Relaxed structures: amorphous SiO2/HfO2 with an oxide layer of 50% Ba and 50% U

Each slab has the added oxide between SiO2 below and HfO2 above. Learned potentials melted, quenched and relaxed it. DFT then relaxed only its middle, for up to 12 steps.

A slab (Ba4Hf24O112Si24U4), relaxed in r2SCAN:
168
Lattice="10.5 0 0 0 10.5 0 0 0 30" pbc="T T F"
O 4.05 3.231 5.191
O 6.595 4.036 5.263
O 1.349 4.02 5.443
O 7.47 6.649 5.454
O 6.12 1.372 5.6
O 5.039 7.69 5.609
O 3.249 5.728 5.674
Si 5.555 2.891 5.775
O 6.96 9.418 5.81
Si 2.902 4.169 5.923
O 9.084 4.483 5.862
Si 7.578 5.099 6.028
Si 6.583 7.89 6.09
O 8.576 0.774 6.282
Si 0.034 3.964 6.428
Si 3.808 7.034 6.438
Si 7.029 0.372 6.536
O 2.605 8.134 6.547
O 0.008 2.388 6.815
O 0.534 10.145 6.78
Si 9.966 0.881 7.092
O 5.448 2.96 7.382
Si 1.488 8.949 7.433
O 2.979 3.756 7.515
O 0.316 5.029 7.619
O 6.995 5.216 7.563
O 6.71 7.757 7.714
O 4.504 6.445 7.812
O 0.514 7.755 7.989
O 6.599 0.377 8.161
Si 4.164 3.02 8.339
Si 6.077 6.374 8.281
O 2.411 9.719 8.519
O 9.461 0.794 8.622
Si 0.559 6.25 8.63
O 3.743 1.508 8.747
Si 7.894 0.625 9.275
O 1.393 1.715 9.323
Si 2.587 0.609 9.475
O 4.973 3.701 9.611
O 9.665 6.065 9.601
O 1.78 6.053 9.677
O 6.142 6.677 9.845
O 7.286 2.015 9.85
Ba 5.059 9.208 9.884
O 10.081 3.496 10.153
O 7.534 4.441 10.218
Si 6.39 3.275 10.342
O 7.77 9.91 10.282
Si 9.097 4.738 10.428
Si 0.874 2.578 10.601
O 3.155 0.041 10.816
O 2.068 3.741 10.934
Si 2.143 5.378 11.138
O 0.453 1.328 11.538
Ba 8.009 7.707 11.453
O 3.401 6.322 11.665
O 5.878 2.954 11.847
O 9.116 5.231 12.01
O 1.093 5.653 12.357
O 5.742 0.413 12.759
O 5.012 8.251 12.774
O 7.966 1.856 12.876
Si 6.368 1.936 13.011
O 0.003 3.235 12.992
Si 10.353 4.792 13.005
Si 3.6 7.311 12.969
Hf 9.79 1.302 13.124
O 2.504 8.53 13.162
O 9.174 9.842 13.556
Si 5.407 9.635 13.7
O 8.121 7.195 14.185
O 0.309 7.843 14.208
O 5.92 2.543 14.445
O 3.496 6.479 14.352
Si 2.545 9.425 14.537
O 1.474 0.139 14.587
O 10.285 5.215 14.556
O 4.094 9.92 14.633
O 6.584 9.245 14.697
O 10.017 1.682 15.11
U 8.794 8.62 15.152
U 1.139 6.688 15.426
Si 0.509 0.643 15.843
O 2.336 8.513 15.902
O 10.026 9.881 16.241
Ba 4.916 7.508 16.322
O 9.888 7.119 16.375
U 5.541 3.084 16.495
Ba 9.417 3.702 16.515
O 6.597 4.681 16.573
O 4.412 1.727 16.736
O 1.746 5.469 16.816
O 1.303 1.409 16.991
O 7.176 1.967 17.088
O 7.337 8.51 17.106
O 0.557 3.518 18.711
O 3.089 3.412 18.825
O 5.797 3.438 18.785
O 5.869 6.811 18.761
O 3.214 6.991 18.801
O 5.924 10.369 18.807
Hf 1.816 1.609 18.944
O 0.7 6.963 18.904
O 0.67 10.273 18.922
O 3.146 10.361 18.906
O 8.439 10.448 18.932
O 8.348 3.477 18.95
O 8.396 6.78 18.959
U 7.172 8.646 19.02
Hf 7.142 1.628 19.12
Hf 1.813 5.163 19.059
Hf 7.066 5.125 19.275
Hf 1.836 8.656 19.314
Hf 4.408 3.361 20.373
Hf 9.787 3.414 20.391
Hf 4.473 6.865 20.374
Hf 9.82 6.872 20.427
Hf 4.496 10.441 20.373
Hf 9.824 10.435 20.423
O 0.433 1.695 20.487
O 5.644 1.667 20.548
O 0.423 5.142 20.62
O 5.662 8.616 20.562
O 5.629 5.122 20.666
O 3.126 1.653 20.805
O 8.407 1.671 20.834
O 3.095 5.179 20.768
O 0.408 8.633 20.782
O 8.382 8.643 20.812
O 8.36 5.142 20.883
O 3.144 8.624 20.877
O 4.267 3.399 22.527
O 9.517 3.4 22.522
O 4.265 6.897 22.521
O 9.514 6.899 22.515
O 4.27 10.403 22.527
O 9.518 10.403 22.52
O 1.737 3.4 22.721
O 6.986 3.397 22.72
O 1.734 6.9 22.71
O 6.985 6.899 22.71
O 1.74 10.402 22.721
O 6.987 10.398 22.717
Hf 8.103 1.649 23.004
Hf 2.854 1.652 23.011
Hf 8.101 5.149 22.999
Hf 2.851 5.151 23.005
Hf 2.851 8.649 23.003
Hf 8.101 8.648 22.997
Hf 0.262 3.4 24.11
Hf 5.515 3.398 24.112
Hf 0.262 6.899 24.102
Hf 5.514 6.897 24.105
Hf 0.264 10.399 24.108
Hf 5.515 10.396 24.112
O 1.408 1.65 24.535
O 6.66 1.646 24.531
O 4.217 1.652 24.491
O 9.465 1.651 24.482
O 1.407 5.152 24.529
O 4.215 5.152 24.482
O 6.659 5.15 24.527
O 9.464 5.154 24.478
O 1.409 8.646 24.527
O 4.217 8.648 24.477
O 6.66 8.645 24.527
O 9.466 8.65 24.472

A slab (Ba4Hf24O112Si24U4), relaxed in r2SCAN:
168
Lattice="10.5 0 0 0 10.5 0 0 0 30" pbc="T T F"
O 5.556 5.339 5.315
O 2.915 6.08 5.342
O 4.749 7.971 5.436
O 3.831 10.454 5.355
O 6.627 9.704 5.459
O 1.243 9.675 5.59
Si 4.431 6.442 5.821
O 7.293 3.114 5.867
O 9.223 9.119 5.857
Si 5.069 9.499 5.894
O 1.045 4.351 5.976
O 0.517 7.113 5.974
Si 2.395 0.167 6.153
O 1.891 1.73 6.208
Si 1.555 5.878 6.232
O 9.864 2.401 6.279
Si 6.113 4.17 6.314
Si 0.204 8.68 6.366
Si 7.862 9.688 6.535
Si 0.844 2.901 6.712
Si 8.362 2.306 6.845
O 4.822 3.277 6.786
O 8.015 0.734 7.024
O 4.457 6.346 7.435
O 5.171 9.845 7.494
O 2.683 10.059 7.64
O 6.718 4.893 7.652
O 1.917 5.953 7.813
O 7.599 8.615 7.75
O 0.293 8.938 7.973
O 8.348 3.036 8.316
O 0.941 3.118 8.326
Si 4.509 2.993 8.366
Si 3.371 5.82 8.498
Si 4.021 10.445 8.475
O 3.85 1.557 8.565
Si 7.117 3.914 8.896
O 3.652 4.265 8.915
O 9.728 5.243 9.101
O 5.891 2.921 9.211
Si 7.924 8.714 9.346
Si 0.247 4.006 9.543
Si 0.413 8.948 9.579
O 7.824 7.174 9.816
O 3.302 6.62 9.903
O 9.357 9.221 9.913
O 3.877 9.811 9.963
O 6.927 9.755 10.103
O 7.484 4.737 10.213
Si 8.671 5.853 10.192
O 0.901 7.533 10.195
O 1.285 10.164 10.199
O 1.382 4.83 10.357
O 9.968 3.055 10.594
Si 1.872 6.34 10.753
Si 2.686 10.293 11.031
O 8.493 1.05 11.556
O 3.09 1.229 11.6
O 9.438 6.108 11.607
Si 7.348 10.394 11.566
Si 9.236 2.475 11.947
O 6.006 0.551 12.202
O 5.438 3.763 12.297
O 2.268 6.284 12.276
O 2.612 9.222 12.263
Ba 4.627 7.261 12.447
O 7.903 9.1 12.417
O 8.086 3.507 12.472
O 7.01 5.993 12.806
Si 6.804 4.36 12.979
U 4.58 1.875 13.086
O 10.274 2.271 13.12
U 8.81 7.279 13.27
O 0.271 8.301 13.395
Si 1.795 8.919 13.718
Ba 1.175 4.387 13.791
O 3.201 2.799 13.951
O 2.909 7.909 14.387
Ba 9.507 0.18 14.495
O 9.562 5.966 14.535
O 4.713 0.768 14.619
O 6.573 4.135 14.573
O 1.565 10.21 14.62
O 7.988 8.065 14.822
O 4.062 5.006 15.626
O 5.492 7.09 15.938
Hf 3.179 6.908 16.115
O 1.296 6.266 16.154
U 5.909 4.864 16.453
O 7.197 10.087 16.51
O 9.222 1.425 16.606
O 10.219 3.916 16.707
O 7.719 5.694 16.669
Hf 9.92 5.879 16.739
Ba 2.96 0.715 16.759
Hf 7.004 8.197 16.774
O 6.546 2.951 16.885
O 8.98 7.791 17.312
O 3.11 8.525 17.378
Si 10.007 2.514 17.505
Hf 7.269 1.27 17.689
O 3.898 6.16 17.923
O 5.288 0.734 18.052
O 0.885 2.027 18.21
O 4.067 3.097 18.306
O 5.774 8.366 18.515
O 8.892 2.616 18.681
O 5.985 5.177 18.701
O 10.366 6.064 18.747
O 0.629 9.034 18.739
Hf 3.825 7.781 19.031
U 9.623 8.16 19.336
Hf 3.9 4.661 19.384
O 8.104 9.74 19.389
Hf 4.831 1.682 19.689
O 6.904 1.678 19.722
O 2.931 1.021 19.93
O 2.646 6.436 20.024
O 2.218 3.869 20.134
O 7.931 7.254 20.169
Hf 1.284 1.986 20.256
Hf 0.92 5.456 20.417
Hf 6.494 9.011 20.365
Hf 6.746 5.533 20.478
Hf 8.547 2.304 20.64
O 10.159 0.859 20.797
O 5.104 3.927 20.829
O 7.943 4.129 20.849
O 5.255 7.309 20.797
O 10.397 3.652 20.895
O 5.24 10.476 20.856
O 0.06 7.248 20.977
O 1.233 2.06 22.546
O 6.483 2.06 22.544
O 1.234 5.56 22.548
O 6.484 5.562 22.546
O 6.485 9.058 22.547
O 1.237 9.055 22.551
O 3.957 2.068 22.74
O 9.206 2.059 22.738
O 3.955 5.571 22.742
O 9.207 5.563 22.742
O 3.957 9.066 22.741
O 9.208 9.06 22.741
Hf 5.072 0.316 23.028
Hf 10.322 0.311 23.029
Hf 5.071 3.819 23.028
Hf 10.322 3.811 23.029
Hf 5.074 7.317 23.03
Hf 10.326 7.312 23.033
Hf 2.486 2.066 24.13
Hf 7.734 2.059 24.129
Hf 2.486 5.567 24.134
Hf 7.737 5.561 24.131
Hf 2.489 9.064 24.135
Hf 7.737 9.06 24.131
O 1.191 0.316 24.503
O 6.439 0.314 24.503
O 1.19 3.817 24.504
O 6.44 3.815 24.502
O 1.195 7.311 24.509
O 6.445 7.312 24.504
O 3.632 0.318 24.553
O 8.882 0.31 24.553
O 3.633 3.818 24.554
O 8.882 3.808 24.552
O 3.638 7.319 24.561
O 8.886 7.312 24.559

A slab (Ba4Hf24O112Si24U4), relaxed in r2SCAN:
168
Lattice="10.5 0 0 0 10.5 0 0 0 30" pbc="T T F"
O 7.792 6.409 5.329
O 9.318 0.576 5.442
O 5.131 6.697 5.437
O 4.4 3.028 5.519
O 6.5 4.325 5.482
O 0.735 9.336 5.466
O 9.634 3.344 5.612
O 1.735 3.892 5.704
O 2.828 7.731 5.726
O 7.236 1.981 5.767
O 10.344 5.91 5.82
Si 6.416 5.857 5.903
Si 8.843 1.992 6.102
Si 5.953 2.95 6.083
O 9.013 8.357 6.082
Si 0.259 4.372 6.223
Si 9.833 9.723 6.178
Si 9.035 6.769 6.284
Si 2.049 9.017 6.324
Si 3.193 3.701 6.432
O 2.794 10.474 6.431
Si 3.943 6.858 6.539
O 3.531 5.275 6.913
O 6.294 5.914 7.533
O 3.059 2.506 7.554
O 9.304 1.963 7.671
O 5.747 2.725 7.673
Si 2.815 0.906 7.784
O 4.352 7.884 7.775
O 1.593 8.544 7.806
O 9.842 10.011 7.779
O 0.318 4.396 7.85
O 8.743 6.346 7.857
Si 10.226 0.905 8.505
O 1.346 0.961 8.475
Si 7.461 5.685 8.635
O 3.918 0.04 8.669
O 7.516 4.09 8.952
Si 4.038 8.913 9.028
Si 6.211 3.099 9.172
Si 0.955 4.814 9.288
Si 1.296 8.011 9.318
O 0.931 6.434 9.356
O 2.531 4.531 9.557
O 4.929 3.791 9.845
O 7.144 6.685 9.864
O 2.762 8.434 9.951
O 9.98 1.319 10.056
O 6.71 1.91 10.127
O 0.068 8.695 10.061
O 5.296 8.703 10.056
O 0.062 3.966 10.343
Si 3.832 4.76 10.497
O 4.552 6.235 10.463
Si 5.796 7.244 10.657
Si 10.116 2.577 11.088
O 8.278 9.675 11.053
U 8.961 8.09 11.389
Si 7.083 2.252 11.715
O 9.341 6.368 11.748
O 8.671 2.734 11.789
O 3.331 4.565 12.01
O 6.427 7.5 12.091
O 0.73 2.352 12.249
O 6.262 3.472 12.282
O 6.83 0.867 12.539
O 10.475 8.595 12.886
Ba 4.612 9.798 12.863
Ba 7.386 5.293 13.411
O 1.653 0.221 13.452
Si 1.489 1.877 13.601
O 2.973 2.581 13.644
Si 3.163 4.228 13.583
O 9.528 0.373 13.848
Si 0.281 9.828 13.836
O 1.845 4.851 14.293
O 4.462 4.882 14.338
O 6.533 9.048 14.345
Hf 7.455 0.296 14.374
O 5.531 0.89 14.982
O 0.746 2.2 15.01
O 8.111 2.026 15.315
O 9.219 4.54 15.359
O 0.456 9.467 15.426
O 4.571 7.348 15.463
O 8.344 7.399 15.451
Si 4.684 5.727 15.741
Hf 0.62 4.882 15.876
Hf 9.884 1.055 16.047
O 5.853 3.199 16.019
O 6.295 5.739 16.129
Hf 6.545 7.994 16.071
O 8.477 10.028 16.069
O 0.421 6.745 16.297
O 3.417 0.479 16.631
U 7.706 3.66 16.597
Hf 9.553 8.309 16.698
O 3.631 5.221 16.846
U 5.061 1.331 16.895
Ba 2.591 8.4 16.913
O 5.967 9.849 17.064
O 9.516 2.58 17.333
O 10.439 0.072 17.733
O 1.16 4.18 17.734
O 7.691 8.059 17.922
O 6.872 2.285 18.068
O 8.485 4.711 18.077
O 3.913 2.563 18.312
O 4.621 8.16 18.471
O 0.304 8.302 18.513
Hf 3.099 4.487 18.713
Hf 10.089 3.647 19.036
Hf 6.39 9.276 19.028
O 2.243 6.289 19.201
O 5.346 0.52 19.481
O 8.041 0.018 19.641
O 4.62 5.447 19.643
O 10.474 1.706 19.709
U 0.097 10.304 19.727
O 2.15 0.336 19.835
O 10.093 5.407 19.964
Hf 7.167 1.799 20.097
Ba 7.229 5.715 20.096
Hf 0.573 7.073 20.125
Hf 3.935 7.263 20.095
Hf 3.692 1.661 20.17
O 8.597 3.185 20.417
O 2.47 3.299 20.393
O 9.608 8.555 20.641
O 5.565 2.859 20.688
O 5.767 8.206 20.666
O 2.183 8.28 20.704
O 0.427 1.794 22.297
O 3.925 1.796 22.297
O 7.426 1.796 22.298
O 0.427 7.046 22.289
O 3.928 7.047 22.288
O 7.429 7.047 22.29
O 0.428 4.322 22.487
O 3.924 4.321 22.484
O 7.426 4.323 22.486
O 0.427 9.573 22.486
O 3.932 9.574 22.485
O 7.431 9.576 22.483
Hf 2.176 3.204 22.779
Hf 5.675 3.207 22.776
Hf 9.176 3.207 22.778
Hf 2.18 8.459 22.769
Hf 5.681 8.459 22.77
Hf 9.178 8.458 22.772
Hf 0.428 0.541 23.88
Hf 3.93 0.542 23.879
Hf 7.429 0.542 23.88
Hf 0.429 5.794 23.874
Hf 3.926 5.794 23.872
Hf 7.427 5.795 23.874
O 2.176 7.087 24.241
O 5.678 7.09 24.244
O 9.18 7.088 24.246
O 2.175 1.835 24.255
O 5.673 1.839 24.252
O 9.179 1.837 24.252
O 2.178 4.645 24.303
O 5.675 4.649 24.298
O 9.176 4.647 24.301
O 2.18 9.892 24.299
O 5.682 9.895 24.301
O 9.176 9.893 24.304

A slab (Ba4Hf24O112Si24U4), relaxed in r2SCAN:
168
Lattice="10.5 0 0 0 10.5 0 0 0 30" pbc="T T F"
O 3.676 7.601 5.124
O 5.307 5.463 5.339
O 3.082 10.198 5.257
O 2.122 2.226 5.42
O 2.661 4.949 5.414
O 0.123 4.007 5.615
O 5.762 9.239 5.63
Si 3.829 6.07 5.721
O 0.396 0.261 5.848
Si 4.127 9.036 5.803
O 7.866 4.524 5.872
O 7.292 7.121 5.864
O 8.358 9.813 5.927
Si 1.979 0.696 5.996
O 8.884 2.026 5.973
Si 1.704 3.715 5.977
Si 6.698 5.622 6.22
Si 9.169 3.607 6.298
Si 7.172 8.71 6.296
Si 9.377 0.523 6.426
O 3.804 6.419 7.304
O 4.008 9.13 7.419
O 2.336 0.606 7.591
O 1.901 3.538 7.58
O 6.119 5.39 7.771
O 9.402 3.874 7.883
O 7.287 8.563 7.93
O 9.405 0.626 8.053
O 8.967 6.445 8.167
Si 3.455 10.267 8.415
Si 4.685 5.792 8.495
Si 9.754 5.168 8.788
O 0.86 5.498 8.84
Si 8.414 7.812 8.841
O 4.608 0.813 8.938
Si 2.061 4.376 8.909
O 3.669 4.624 9.027
O 7.283 0.611 9.313
O 9.787 8.526 9.272
Si 8.85 0.94 9.576
O 2.822 9.512 9.683
O 4.683 6.805 9.784
Si 5.849 0.846 10.07
O 9.505 2.322 10.179
O 7.617 7.258 10.191
O 1.728 3.597 10.29
O 9.181 5.162 10.337
O 6.211 2.42 10.473
Si 9.959 8.957 10.828
O 9.234 10.384 10.831
O 5.66 4.878 11.059
Si 2.482 9.601 11.249
Si 4.613 6.125 11.262
Si 8.505 6.404 11.264
O 0.943 9.044 11.358
O 5.581 10.499 11.375
O 3.982 2.94 11.536
Si 5.532 3.339 11.552
Si 2.67 3.84 11.588
O 2.406 0.654 11.709
O 3.128 5.432 11.678
O 9.48 7.651 11.772
U 9.737 3.419 12.139
O 0.263 4.911 12.312
O 3.211 8.628 12.266
O 8.405 2.253 12.398
O 8.039 5.527 12.532
O 5.253 6.871 12.534
O 1.849 3.031 12.742
Si 2.297 1.45 13.107
O 6.037 3.434 13.108
Ba 1.365 7.185 13.428
Ba 5.153 9.418 13.609
O 0.926 1 13.871
O 3.587 1.308 14.026
U 6.164 5.4 13.966
O 9.898 3.034 14.412
O 4.149 5.189 14.477
Ba 7.591 1.619 14.771
O 6.762 6.952 14.751
Si 0.438 1.974 15.136
O 1.292 5.387 15.264
O 7.182 4.28 15.438
O 1.792 2.693 15.702
O 2.829 9.76 15.742
O 0.235 8.278 15.861
Hf 2.937 4.76 15.989
O 10.158 0.966 16.138
Hf 3.424 1.235 16.143
O 7.846 9.932 16.13
O 5.257 0.409 16.162
Ba 9.461 5.686 16.342
O 4.337 3.146 16.476
O 3.096 6.682 16.794
Hf 2.036 8.458 16.89
Hf 9.614 9.599 16.955
O 5.439 5.625 17.151
O 7.086 2.033 17.312
U 6.232 3.813 17.44
Hf 6.506 10.49 17.628
O 8.769 7.735 17.808
O 2.505 1.245 17.897
O 6.145 8.548 18.129
O 8.072 4.483 18.331
Hf 4.587 7.15 18.348
O 0.728 9.234 18.284
O 3.191 8.593 18.567
O 8.509 10.167 18.786
O 1.724 3.623 18.979
Si 1.897 2 19.2
O 5.326 3.64 19.18
O 5.561 0.54 19.296
O 3.601 5.96 19.583
U 7.834 7.948 19.572
O 0.519 1.252 19.687
O 6.05 6.638 19.803
O 8.787 6.381 20.139
O 1.23 6.897 20.068
Hf 1.598 8.768 20.095
O 8.452 2.253 20.186
Hf 8.63 4.224 20.303
Hf 9.335 0.577 20.436
O 2.978 1.677 20.384
Hf 1.779 5.029 20.5
Hf 5.119 5.033 20.663
Hf 4.436 0.529 20.809
O 7.113 9.092 20.996
O 10.358 9.306 21.02
O 10.499 4.18 21.063
O 3.39 9.362 21.056
O 3.422 4.119 21.229
O 6.886 4.198 21.198
O 1.681 0.099 22.756
O 5.181 0.102 22.751
O 8.672 0.101 22.753
O 1.683 5.351 22.761
O 5.185 5.353 22.763
O 8.674 5.352 22.765
O 1.685 2.822 22.95
O 5.182 2.825 22.955
O 8.681 2.825 22.953
O 1.684 8.072 22.952
O 5.187 8.071 22.956
O 8.683 8.071 22.952
Hf 3.434 3.938 23.243
Hf 6.932 3.941 23.246
Hf 10.434 3.938 23.242
Hf 3.436 9.185 23.236
Hf 6.933 9.187 23.236
Hf 10.433 9.186 23.238
Hf 1.683 1.349 24.34
Hf 5.182 1.347 24.339
Hf 8.68 1.351 24.339
Hf 1.684 6.601 24.344
Hf 5.185 6.6 24.349
Hf 8.683 6.602 24.348
O 3.435 0.051 24.709
O 6.928 0.054 24.711
O 10.426 0.054 24.709
O 3.434 5.304 24.718
O 6.931 5.304 24.727
O 10.435 5.304 24.716
O 3.431 2.494 24.769
O 6.931 2.496 24.769
O 10.434 2.494 24.762
O 3.434 7.746 24.767
O 6.936 7.749 24.771
O 10.434 7.747 24.767

A slab (Ba4Hf24O112Si24U4), relaxed in r2SCAN:
168
Lattice="10.5 0 0 0 10.5 0 0 0 30" pbc="T T F"
O 2.317 4.683 5.181
O 10.159 4.002 5.344
O 4.77 3.497 5.375
O 4.715 6.122 5.452
O 7.372 3.883 5.734
Si 3.841 4.795 5.774
O 1.594 2.268 5.955
Si 1.159 3.825 5.97
O 6.919 7.622 5.986
O 6.469 1.469 6.207
O 2.811 0.039 6.328
Si 6.066 3.047 6.258
Si 8.874 3.632 6.295
O 8.157 9.908 6.328
Si 5.41 7.195 6.462
O 4.389 8.449 6.53
O 8.982 2.022 6.589
O 9.612 7.793 6.742
Si 7.846 0.887 6.885
Si 8.081 8.376 6.87
Si 2.26 1.358 7.104
Si 3.17 9.232 7.221
O 3.602 4.779 7.373
O 1.856 8.238 7.387
O 1.033 4.197 7.557
O 8.996 4.578 7.618
O 5.712 3.369 7.83
O 3.384 2.216 7.916
Si 0.318 7.854 7.863
O 5.585 6.609 7.977
O 1.217 0.791 8.207
Si 4.162 3.597 8.315
O 7.567 8.204 8.429
O 7.768 0.681 8.47
Si 10.361 4.846 8.471
O 0.245 6.421 8.637
O 3.718 9.927 8.597
O 10.392 9.069 8.839
Si 6.397 7.362 9.204
Si 0.446 0.042 9.375
O 10.126 4.038 9.849
O 3.934 3.815 9.881
O 5.473 8.503 9.895
Si 4.705 9.905 9.903
O 5.685 0.715 9.955
Si 7.296 0.979 9.975
O 10.065 1.245 10.026
O 7.862 2.461 10.369
O 6.842 6.396 10.417
O 1.604 10.217 10.419
Si 9.485 2.663 10.649
O 7.957 10.394 11.005
O 3.913 9.949 11.337
Si 3.415 3.447 11.38
Si 2.543 0.264 11.568
O 2.874 1.855 11.573
Ba 0.362 5.961 11.739
O 0.092 8.446 11.731
O 2.199 4.315 11.887
O 9.855 2.965 12.145
O 4.737 3.647 12.31
Si 7.898 9.895 12.527
U 6.788 6.338 12.649
O 7.585 8.333 12.583
O 8.491 5.678 12.868
O 1.647 10.404 12.928
O 5.078 6.926 13.025
Si 0.438 9.244 13.007
O 7.02 0.371 13.425
O 9.442 10.139 13.422
Ba 1.203 2.577 13.747
Si 4.933 3.683 13.941
O 6.244 4.639 14.171
O 0.77 8.239 14.253
O 5.068 2.153 14.441
O 3.626 4.389 14.628
O 4.81 9.298 14.923
Si 9.179 0.328 15.041
O 6.87 7.211 14.966
Hf 5.878 0.467 15.104
O 9.352 1.889 15.162
U 5.105 7.319 15.544
O 10.485 10.121 15.735
Ba 8.527 4.347 15.79
O 0.833 4.816 15.765
Si 0.246 8.458 15.793
O 7.87 10.175 15.764
O 9.308 7.738 16.022
O 3.42 6.891 16.094
O 2.216 2.616 16.195
U 2.551 4.503 16.533
O 5.963 1.208 16.922
O 1.206 8.109 16.979
O 5.938 8.451 17.176
O 4.271 4.39 17.326
O 6.625 5.268 17.285
Hf 8.058 8.648 17.294
Ba 0.576 1.348 17.882
O 9.577 9.448 18.379
O 9.719 3.531 18.626
O 1.969 3.595 18.698
O 7.153 3.086 18.809
O 7.498 7.291 18.766
O 7.235 10.032 18.836
Hf 6.043 1.284 18.857
U 5.797 4.776 18.924
O 1.976 6.434 18.888
O 9.914 6.527 18.854
O 4.808 6.67 18.933
O 1.849 9.892 18.889
Hf 0.717 8.211 18.974
O 4.638 2.64 19.34
Hf 5.778 8.486 19.345
O 4.7 10.327 19.33
Hf 0.472 4.916 19.367
O 9.642 1.309 20.242
Hf 8.583 3.045 20.313
Hf 3.045 3.168 20.375
Hf 3.273 6.592 20.42
Hf 8.575 6.724 20.426
Hf 3.04 9.983 20.416
Hf 8.618 10.106 20.386
O 4.392 4.816 20.526
O 7.098 5.017 20.645
O 4.322 8.315 20.738
O 9.727 8.398 20.657
O 7.125 1.337 20.804
O 2.247 1.368 20.825
O 9.624 4.842 20.846
O 1.849 8.236 20.839
O 1.865 4.858 20.941
O 7.103 8.392 20.929
O 3.044 3.108 22.53
O 8.295 3.105 22.534
O 3.04 6.615 22.528
O 8.292 6.604 22.532
O 3.046 10.106 22.526
O 8.297 10.099 22.534
O 0.519 3.108 22.722
O 5.771 3.106 22.727
O 0.515 6.609 22.722
O 5.766 6.606 22.724
O 0.52 10.107 22.721
O 5.771 10.106 22.727
Hf 1.637 1.357 23.011
Hf 6.886 1.355 23.02
Hf 1.633 4.86 23.013
Hf 6.883 4.858 23.018
Hf 1.635 8.358 23.01
Hf 6.885 8.356 23.017
Hf 4.299 3.105 24.114
Hf 9.551 3.105 24.115
Hf 4.296 6.607 24.113
Hf 9.549 6.606 24.114
Hf 4.299 10.105 24.112
Hf 9.554 10.103 24.113
O 0.2 1.355 24.535
O 3.008 1.358 24.483
O 5.448 1.355 24.54
O 8.26 1.358 24.489
O 0.198 4.857 24.537
O 3.004 4.862 24.484
O 5.445 4.857 24.54
O 8.258 4.858 24.488
O 0.2 8.356 24.537
O 3.007 8.362 24.484
O 5.447 8.354 24.54
O 8.258 8.355 24.49
